Relaxed point defects in As2Se2S (C2/m)

Each is one defect in a periodic cell, named by the atoms that it adds and removes. Nearby atoms may have rearranged, and its site needn't be the most stable one. Unless it was free, the lattice is the bulk crystal's, which may come from another functional.

One interstitial Na atom (As20NaS10Se20, charge +1), relaxed in HSE06:
51
Lattice="-0.9643 0 9.4058 6.8652 -9.181 0.0004 6.8652 9.181 0.0004" pbc="T T T"
Na 6.878 -3.618 0.011
S 4.798 1.849 0.445
S 4.869 -5.613 0.519
S 4.862 -1.648 0.518
S 11.679 0.065 0.453
S 4.845 5.528 0.469
As 9.494 0.059 1.128
As 2.609 1.856 1.107
As 2.767 -1.789 1.347
As 9.622 3.72 1.302
As 9.774 -3.638 1.548
Se 6.917 -7.282 2.739
Se 6.929 0.006 2.729
Se 6.943 3.733 2.668
Se 6.942 7.355 2.672
Se 6.954 -3.634 2.899
Se 3.376 -3.635 3.086
Se 10.257 -1.811 3.157
Se 3.259 0.001 3.204
Se 10.128 1.898 3.216
Se 3.381 3.718 3.166
As 1.004 0.022 4.018
As 7.874 1.885 4.015
As 7.938 5.543 3.98
As 7.99 -5.534 4.093
As 7.994 -1.741 4.083
As 4.809 -5.536 5.377
As 4.8 -1.748 5.387
As 11.796 0.015 5.457
As 4.929 1.888 5.457
As 4.872 5.541 5.498
Se 2.536 -1.807 6.31
Se 9.543 -0.001 6.271
Se 2.674 1.902 6.251
Se 9.416 3.707 6.296
Se 9.431 -3.635 6.385
Se 5.871 -3.638 6.546
Se 5.89 -7.284 6.723
Se 5.879 0.002 6.73
Se 5.87 3.73 6.802
Se 5.87 7.352 6.801
As 3.037 -3.645 7.901
As 10.045 -1.798 8.129
As 3.188 3.715 8.154
As 3.316 0.057 8.353
As 10.201 1.848 8.367
S 7.943 -5.611 8.948
S 7.951 -1.656 8.956
S 1.13 0.065 9.025
S 8.01 1.845 9.028
S 7.972 5.522 8.992

One interstitial Na atom (As20NaS10Se20, atomic moments summing to 0.7 μB), loosely relaxed in HSE06:
51
Lattice="-0.9643 0 9.4058 6.8652 -9.181 0.0004 6.8652 9.181 0.0004" pbc="T T T"
S 11.729 0.199 0.327
S 4.864 5.314 0.317
S 4.788 -5.595 0.416
S 4.767 -1.836 0.413
S 4.788 1.926 0.417
As 2.614 1.901 1.119
As 9.479 3.622 1.116
As 9.595 -3.79 1.158
As 9.601 0.14 1.18
As 2.866 -1.833 1.55
Se 6.907 -7.382 2.736
Se 6.886 -3.636 2.721
Se 6.881 -0.031 2.724
Se 6.904 3.71 2.731
Se 6.948 7.346 2.831
Se 3.389 -3.657 3.145
Se 3.391 -0.016 3.151
Se 10.094 1.802 3.207
Se 3.236 3.706 3.21
Se 10.449 -1.83 3.464
As 7.848 -5.499 4.011
As 7.838 1.831 4.011
As 7.99 5.474 4.047
As 1.128 0.036 4.05
As 7.546 -1.836 4.219
As 4.45 5.655 5.047
As 11.313 -0.139 5.064
As 5.199 -1.838 5.356
As 4.897 -5.494 5.563
As 4.896 1.819 5.564
Se 9.199 -3.702 6.244
Se 2.586 1.713 6.159
Se 9.453 3.794 6.16
Se 9.19 0.027 6.254
Se 5.613 7.348 6.378
Se 2.28 -1.835 6.479
Se 5.794 -3.619 6.851
Se 5.791 -0.058 6.853
Se 5.644 -7.201 7.089
Se 5.648 3.522 7.092
As 9.724 -1.84 7.762
As 3.023 -3.578 8.033
As 3.019 -0.088 8.035
As 10.304 1.928 8.244
As 3.446 3.578 8.24
S 7.848 -1.852 8.921
S 0.975 0.235 8.982
S 7.841 5.277 8.978
S 7.767 -5.415 9.271
S 7.77 1.743 9.273
Na 5.876 7.34 9.297

One interstitial Na atom (As20NaS10Se20, charge -1), relaxed in HSE06:
51
Lattice="-0.9643 0 9.4058 6.8652 -9.181 0.0004 6.8652 9.181 0.0004" pbc="T T T"
S 11.708 0.205 0.329
S 4.854 5.312 0.317
S 4.806 -1.838 0.355
S 4.771 -5.61 0.459
S 4.778 1.943 0.459
As 9.461 3.616 1.144
As 9.575 -3.789 1.153
As 9.574 0.156 1.191
As 2.605 1.914 1.153
As 2.893 -1.832 1.524
Se 7.086 7.343 2.749
Se 6.929 -7.395 2.779
Se 6.871 -3.659 2.751
Se 6.86 -0.007 2.759
Se 6.923 3.723 2.779
Se 3.441 -3.679 3.113
Se 3.443 0.005 3.121
Se 10.096 1.786 3.204
Se 3.242 3.721 3.21
Se 10.598 -1.832 3.403
As 7.857 -5.484 4.046
As 1.196 0.014 4.048
As 8.062 5.495 4.048
As 7.843 1.818 4.05
As 7.524 -1.836 4.266
As 11.344 -0.153 5.015
As 4.487 5.66 4.999
As 5.242 -1.842 5.25
As 4.848 -5.482 5.577
As 4.843 1.801 5.573
Se 9.399 3.791 6.144
Se 9.242 -3.704 6.204
Se 9.227 0.023 6.219
Se 2.53 1.716 6.152
Se 5.647 7.346 6.329
Se 2.153 -1.834 6.562
Se 5.767 -3.614 6.821
Se 5.76 -0.068 6.822
Se 5.612 -7.16 7.15
Se 5.616 3.481 7.138
As 9.736 -1.844 7.72
As 3.004 -3.559 8.038
As 3.002 -0.106 8.041
As 10.29 1.937 8.269
As 3.434 3.572 8.264
S 7.859 -1.864 8.871
S 7.829 5.298 9.042
S 0.968 0.216 9.053
Na 5.81 7.356 9.199
S 7.719 -5.411 9.297
S 7.71 1.742 9.302
